Relaxed structures from a DFT study of gaseous tBu-amd; name: the neutral radical of the N,N'-di-tert-butylacetamidinato ligand

They can include metastable forms and fragments. An ion may have rearranged or come apart. Learned potentials proposed many of the starting structures.

The neutral form of the molecule with SMILES CC([N]C(C)(C)C)=NC(C)(C)C (10 C, 21 H and 2 N atoms, doublet), relaxed in ωB97X-D3(BJ):
33
pbc="F F F"
C -0.446 -0.033 -2.441
C 0.136 -0.019 -1.035
N 1.48 0.013 -1.031
C 2.28 0.05 0.199
C 2.054 -1.213 1.05
C 3.741 0.078 -0.276
C 1.994 1.325 1.014
N -0.536 -0.02 0.097
C -1.996 -0.037 0.231
C -2.728 0.997 -0.643
C -2.501 -1.464 -0.047
C -2.261 0.303 1.707
H -1.316 -0.694 -2.532
H 0.335 -0.366 -3.136
H -0.754 0.981 -2.738
H 1.046 -1.225 1.481
H 2.19 -2.117 0.435
H 2.796 -1.242 1.863
H 3.965 -0.815 -0.88
H 3.923 0.964 -0.903
H 4.432 0.106 0.582
H 2.078 2.216 0.371
H 0.989 1.297 1.453
H 2.739 1.418 1.82
H -2.229 1.977 -0.579
H -2.791 0.705 -1.698
H -3.758 1.12 -0.273
H -3.58 -1.525 0.164
H -2.34 -1.765 -1.092
H -1.98 -2.184 0.602
H -1.721 -0.399 2.36
H -3.337 0.25 1.94
H -1.905 1.319 1.935

The cation of the molecule with SMILES CC([N]C(C)(C)C)=NC(C)(C)C (10 C, 21 H and 2 N atoms, charge +1, singlet), relaxed in ωB97X-D3(BJ):
33
pbc="F F F"
C -0.971 0.24 -2.577
C -0.236 0.02 -1.285
N 0.998 0.062 -1.158
C 1.907 -0.158 -0.025
C 1.276 -0.307 1.366
C 2.683 -1.435 -0.384
C 2.852 1.052 -0.031
N -1.199 -0.322 -0.177
C -1.741 0.582 0.566
C -1.401 2.026 0.408
C -1.541 -1.751 -0.079
C -2.72 0.196 1.628
H -1.559 -0.652 -2.846
H -0.247 0.447 -3.374
H -1.672 1.085 -2.489
H 0.717 0.592 1.666
H 0.628 -1.192 1.447
H 2.083 -0.439 2.101
H 2.017 -2.312 -0.397
H 3.149 -1.337 -1.374
H 3.472 -1.615 0.361
H 3.33 1.162 -1.014
H 2.304 1.981 0.194
H 3.635 0.925 0.731
H -0.609 2.219 -0.324
H -2.317 2.568 0.122
H -1.098 2.424 1.39
H -2.554 -1.925 -0.47
H -0.818 -2.32 -0.675
H -1.487 -2.085 0.965
H -2.186 -0.335 2.435
H -3.495 -0.482 1.24
H -3.199 1.083 2.059

The anion of the molecule with SMILES CC([N]C(C)(C)C)=NC(C)(C)C (10 C, 21 H and 2 N atoms, charge -1, singlet), relaxed in ωB97X-D3(BJ):
33
pbc="F F F"
C -0.313 0.185 -2.397
C 0.207 0.181 -0.95
N 1.467 0.59 -0.912
C 2.164 0.714 0.365
C 1.505 1.751 1.298
C 2.293 -0.638 1.097
C 3.581 1.209 0.022
N -0.534 -0.149 0.102
C -1.89 -0.666 0.048
C -2.917 0.198 -0.725
C -1.942 -2.122 -0.468
C -2.357 -0.691 1.52
H -0.916 -0.699 -2.649
H 0.554 0.235 -3.069
H -0.936 1.077 -2.576
H 1.444 2.724 0.781
H 0.487 1.424 1.551
H 2.093 1.886 2.226
H 1.292 -1.017 1.346
H 2.791 -1.369 0.437
H 2.893 -0.538 2.022
H 4.075 0.489 -0.651
H 3.521 2.174 -0.508
H 4.202 1.336 0.929
H -2.788 1.257 -0.446
H -2.808 0.116 -1.815
H -3.951 -0.103 -0.473
H -2.96 -2.549 -0.39
H -1.625 -2.194 -1.519
H -1.255 -2.743 0.129
H -1.645 -1.279 2.12
H -3.369 -1.124 1.63
H -2.362 0.335 1.923

The neutral form of the molecule with SMILES CC([N])=NC(C)(C)C (6 C, 12 H and 2 N atoms, triplet), relaxed in ωB97X-D3(BJ):
20
pbc="F F F"
C 3.006 -0.507 0.276
C 1.538 -0.305 0.601
N 1.154 -0.375 1.841
N 0.715 -0.065 -0.44
C -0.726 0.142 -0.245
C -1.376 -1.112 0.366
C -1.299 0.383 -1.649
C -0.984 1.378 0.634
H 3.112 -1.357 -0.414
H 3.394 0.392 -0.226
H 3.591 -0.699 1.186
H -1.122 -2.005 -0.226
H -2.471 -0.998 0.361
H -1.045 -1.272 1.402
H -2.387 0.549 -1.602
H -0.828 1.264 -2.109
H -1.104 -0.485 -2.297
H -0.655 1.211 1.669
H -2.061 1.606 0.64
H -0.451 2.254 0.232

The cation of the molecule with SMILES CC([N])=NC(C)(C)C (6 C, 12 H and 2 N atoms, charge +1, doublet), relaxed in ωB97X-D3(BJ):
20
pbc="F F F"
C 2.18 -0.721 1.083
C 0.756 -0.323 1.342
N 0.258 0.043 2.424
N -0.178 -0.399 0.2
C -0.569 0.664 -0.43
C -0.694 -1.753 -0.086
C -1.578 0.544 -1.525
C -0.037 2.014 -0.098
H 2.227 -1.74 0.671
H 2.631 -0.03 0.354
H 2.75 -0.685 2.021
H -0.662 -1.951 -1.165
H -1.724 -1.839 0.29
H -0.065 -2.483 0.437
H -1.951 1.535 -1.813
H -1.104 0.086 -2.411
H -2.424 -0.093 -1.23
H -0.836 2.57 0.423
H 0.17 2.556 -1.032
H 0.85 2.004 0.545

The anion of the molecule with SMILES CC([N])=NC(C)(C)C (6 C, 12 H and 2 N atoms, charge -1, doublet), relaxed in ωB97X-D3(BJ):
20
pbc="F F F"
C 2.978 -0.513 0.3
C 1.49 -0.306 0.612
N 1.195 -0.39 1.881
N 0.735 -0.072 -0.464
C -0.693 0.139 -0.26
C -1.383 -1.095 0.36
C -1.294 0.38 -1.655
C -0.981 1.378 0.614
H 3.09 -1.352 -0.406
H 3.378 0.392 -0.186
H 3.555 -0.722 1.214
H -1.208 -1.975 -0.283
H -2.475 -0.945 0.459
H -0.959 -1.307 1.353
H -2.386 0.553 -1.609
H -0.813 1.256 -2.121
H -1.097 -0.491 -2.301
H -0.544 1.244 1.616
H -2.068 1.561 0.718
H -0.519 2.268 0.155

The neutral form of the molecule with SMILES CC(C)=NC(C)=NC(C)(C)C (9 C, 18 H and 2 N atoms, singlet), relaxed in ωB97X-D3(BJ):
29
pbc="F F F"
C 2.215 1.223 -0.145
C 1.891 -0.087 0.534
C 2.65 -0.38 1.803
N 1.029 -0.926 0.129
C 0.302 -0.738 -1.07
C 1.047 -1.214 -2.295
N -0.893 -0.33 -1.181
C -1.742 0.077 -0.045
C -3.101 0.43 -0.667
C -1.928 -1.082 0.946
C -1.193 1.322 0.669
H 2.113 2.052 0.574
H 3.265 1.219 -0.483
H 1.56 1.423 -1.003
H 3.736 -0.323 1.626
H 2.39 -1.377 2.183
H 2.408 0.375 2.569
H 0.414 -1.09 -3.183
H 1.316 -2.275 -2.176
H 1.986 -0.652 -2.424
H -2.988 1.258 -1.385
H -3.503 -0.436 -1.215
H -3.828 0.728 0.106
H -0.981 -1.359 1.428
H -2.651 -0.798 1.727
H -2.32 -1.968 0.422
H -1.954 1.728 1.354
H -0.298 1.094 1.264
H -0.942 2.106 -0.063

The cation of the molecule with SMILES CC(C)=NC(C)=NC(C)(C)C (9 C, 18 H and 2 N atoms, charge +1, doublet), relaxed in ωB97X-D3(BJ):
29
pbc="F F F"
C 2.928 -0.579 1.51
C 2.075 -0.38 0.295
C 2.545 0.593 -0.75
N 0.991 -1.039 0.191
C 0.036 -1.095 -0.758
C 0.042 -2.239 -1.729
N -0.887 -0.197 -0.818
C -1.679 0.596 0.116
C -2.96 1 -0.631
C -1.987 -0.214 1.377
C -0.833 1.85 0.427
H 3.921 -0.945 1.203
H 3.086 0.389 2.012
H 2.473 -1.292 2.207
H 2.646 1.592 -0.296
H 1.864 0.655 -1.609
H 3.549 0.3 -1.095
H -0.83 -2.201 -2.393
H 0.046 -3.179 -1.159
H 0.969 -2.197 -2.323
H -2.723 1.565 -1.544
H -3.553 0.114 -0.902
H -3.569 1.635 0.029
H -1.067 -0.527 1.892
H -2.574 0.405 2.071
H -2.581 -1.108 1.133
H -1.446 2.526 1.042
H 0.069 1.591 0.998
H -0.55 2.378 -0.495

The anion of the molecule with SMILES CC(C)=NC(C)=NC(C)(C)C (9 C, 18 H and 2 N atoms, charge -1, doublet), relaxed in ωB97X-D3(BJ):
29
pbc="F F F"
C 2.957 0.937 -0.049
C 2.212 -0.335 0.291
C 2.744 -1.048 1.511
N 0.86 -0.439 0.119
C 0.216 -0.14 -1.021
C 0.984 -0.089 -2.343
N -1.076 0.056 -1.164
C -1.958 0.069 0.002
C -2.013 -1.307 0.694
C -1.567 1.155 1.025
C -3.361 0.398 -0.537
H 2.751 1.733 0.708
H 4.052 0.781 -0.053
H 2.674 1.356 -1.025
H 3.836 -1.214 1.454
H 2.247 -2.024 1.635
H 2.555 -0.467 2.447
H 0.328 -0.452 -3.148
H 1.901 -0.698 -2.288
H 1.273 0.945 -2.597
H -2.322 -2.075 -0.035
H -1.017 -1.57 1.078
H -2.741 -1.305 1.527
H -1.526 2.138 0.525
H -2.307 1.213 1.845
H -0.576 0.937 1.446
H -4.115 0.421 0.272
H -3.349 1.379 -1.04
H -3.661 -0.356 -1.283

The neutral form of the molecule with SMILES C[C]=NC(C)(C)C (6 C, 12 H and 1 N atoms, doublet), relaxed in ωB97X-D3(BJ):
19
pbc="F F F"
C 2.925 -0.868 -0.749
C 1.457 -0.738 -0.509
N 0.819 0.19 -0.018
C -0.64 0.262 0.196
C -1.353 -1.014 -0.262
C -1.142 1.474 -0.598
C -0.852 0.487 1.697
H 3.115 -1.027 -1.822
H 3.313 -1.75 -0.217
H 3.467 0.031 -0.411
H -2.437 -0.928 -0.087
H -1.183 -1.19 -1.335
H -0.976 -1.888 0.289
H -0.972 1.325 -1.676
H -2.22 1.623 -0.433
H -0.609 2.385 -0.288
H -0.317 1.389 2.031
H -0.473 -0.372 2.273
H -1.923 0.61 1.92

The cation of the molecule with SMILES C[C]=NC(C)(C)C (6 C, 12 H and 1 N atoms, charge +1, singlet), relaxed in ωB97X-D3(BJ):
19
pbc="F F F"
C 2.715 -0.729 -1.682
C 1.51 -0.405 -0.935
N 0.566 -0.152 -0.35
C -0.662 0.178 0.41
C -1.579 -1.042 0.298
C -1.26 1.42 -0.255
C -0.218 0.444 1.851
H 3.101 -1.701 -1.338
H 3.468 0.054 -1.508
H 2.471 -0.782 -2.753
H -2.503 -0.83 0.854
H -1.847 -1.247 -0.749
H -1.111 -1.936 0.737
H -1.527 1.223 -1.303
H -2.177 1.693 0.288
H -0.567 2.272 -0.208
H 0.479 1.293 1.905
H 0.253 -0.445 2.295
H -1.11 0.693 2.444

The anion of the molecule with SMILES C[C]=NC(C)(C)C (6 C, 12 H and 1 N atoms, charge -1, singlet), relaxed in ωB97X-D3(BJ):
19
pbc="F F F"
C 2.613 -1.389 -0.756
C 1.262 -1.133 -0.088
N 0.762 -0.005 -0.46
C -0.556 0.372 0.115
C -1.627 -0.66 -0.26
C -0.925 1.735 -0.486
C -0.467 0.492 1.642
H 2.578 -2.336 -1.328
H 3.394 -1.532 0.016
H 2.924 -0.564 -1.438
H -2.623 -0.378 0.131
H -1.693 -0.752 -1.358
H -1.333 -1.642 0.141
H -0.971 1.661 -1.585
H -1.901 2.1 -0.111
H -0.148 2.476 -0.237
H 0.306 1.231 1.917
H -0.164 -0.482 2.059
H -1.431 0.806 2.086

The neutral form of the molecule with SMILES CC(C)(C)N=C=NC(C)(C)C (9 C, 18 H and 2 N atoms, singlet), relaxed in ωB97X-D3(BJ):
29
pbc="F F F"
C 3.391 -1.052 -0.575
C 2.279 -0.211 0.059
C 2.796 1.19 0.398
C 1.737 -0.902 1.315
N 1.227 -0.046 -0.966
C 0.056 -0.36 -0.839
N -1.106 -0.724 -0.832
C -2.258 0.078 -0.369
C -1.82 1.465 0.112
C -3.22 0.202 -1.555
C -2.916 -0.703 0.773
H 3.018 -2.055 -0.834
H 3.754 -0.572 -1.496
H 4.236 -1.162 0.123
H 3.154 1.696 -0.511
H 3.627 1.132 1.12
H 1.994 1.802 0.839
H 2.537 -1.026 2.061
H 0.932 -0.306 1.775
H 1.333 -1.897 1.073
H -1.318 2.021 -0.695
H -1.121 1.384 0.961
H -2.692 2.05 0.444
H -4.132 0.742 -1.255
H -3.504 -0.795 -1.921
H -2.744 0.751 -2.382
H -3.82 -0.182 1.127
H -2.22 -0.809 1.62
H -3.2 -1.71 0.433

The cation of the molecule with SMILES CC(C)(C)N=C=NC(C)(C)C (9 C, 18 H and 2 N atoms, charge +1, doublet), relaxed in ωB97X-D3(BJ):
29
pbc="F F F"
C 3.272 -0.973 -0.725
C 2.419 -0.332 0.375
C 2.739 1.152 0.573
C 2.501 -1.118 1.693
N 1.022 -0.425 -0.056
C -0.095 -0.489 -0.383
N -1.27 -0.686 -0.816
C -2.432 0.175 -0.548
C -2.008 1.617 -0.261
C -3.357 0.066 -1.762
C -3.089 -0.475 0.697
H 2.999 -2.027 -0.875
H 3.165 -0.431 -1.676
H 4.327 -0.927 -0.418
H 2.628 1.711 -0.368
H 3.783 1.244 0.906
H 2.091 1.6 1.341
H 3.541 -1.076 2.048
H 1.854 -0.674 2.463
H 2.227 -2.173 1.545
H -1.481 2.053 -1.124
H -1.361 1.679 0.629
H -2.901 2.228 -0.068
H -4.281 0.628 -1.562
H -3.618 -0.983 -1.962
H -2.88 0.49 -2.658
H -4.007 0.091 0.915
H -2.428 -0.422 1.575
H -3.356 -1.522 0.502

The anion of the molecule with SMILES CC(C)(C)N=C=NC(C)(C)C (9 C, 18 H and 2 N atoms, charge -1, doublet), relaxed in ωB97X-D3(BJ):
29
pbc="F F F"
C 3.053 -1.207 -0.641
C 2.028 -0.21 -0.066
C 2.75 1.086 0.328
C 1.377 -0.825 1.189
N 1.026 0.157 -1.066
C 0.281 -0.807 -1.506
N -0.443 -1.639 -1.932
C -2.682 0.606 0.152
C -1.702 1.705 0.424
C -3.287 0.519 -1.217
C -2.551 -0.677 0.917
H 2.542 -2.13 -0.96
H 3.541 -0.769 -1.526
H 3.831 -1.474 0.099
H 3.209 1.542 -0.563
H 3.536 0.903 1.083
H 2.024 1.807 0.738
H 2.129 -1.084 1.958
H 0.657 -0.115 1.626
H 0.826 -1.741 0.92
H -0.724 1.475 -0.053
H -1.52 1.829 1.507
H -2.053 2.671 0.02
H -4.217 -0.078 -1.214
H -2.582 0.013 -1.909
H -3.514 1.518 -1.629
H -3.504 -1.237 0.936
H -2.227 -0.504 1.958
H -1.803 -1.334 0.429
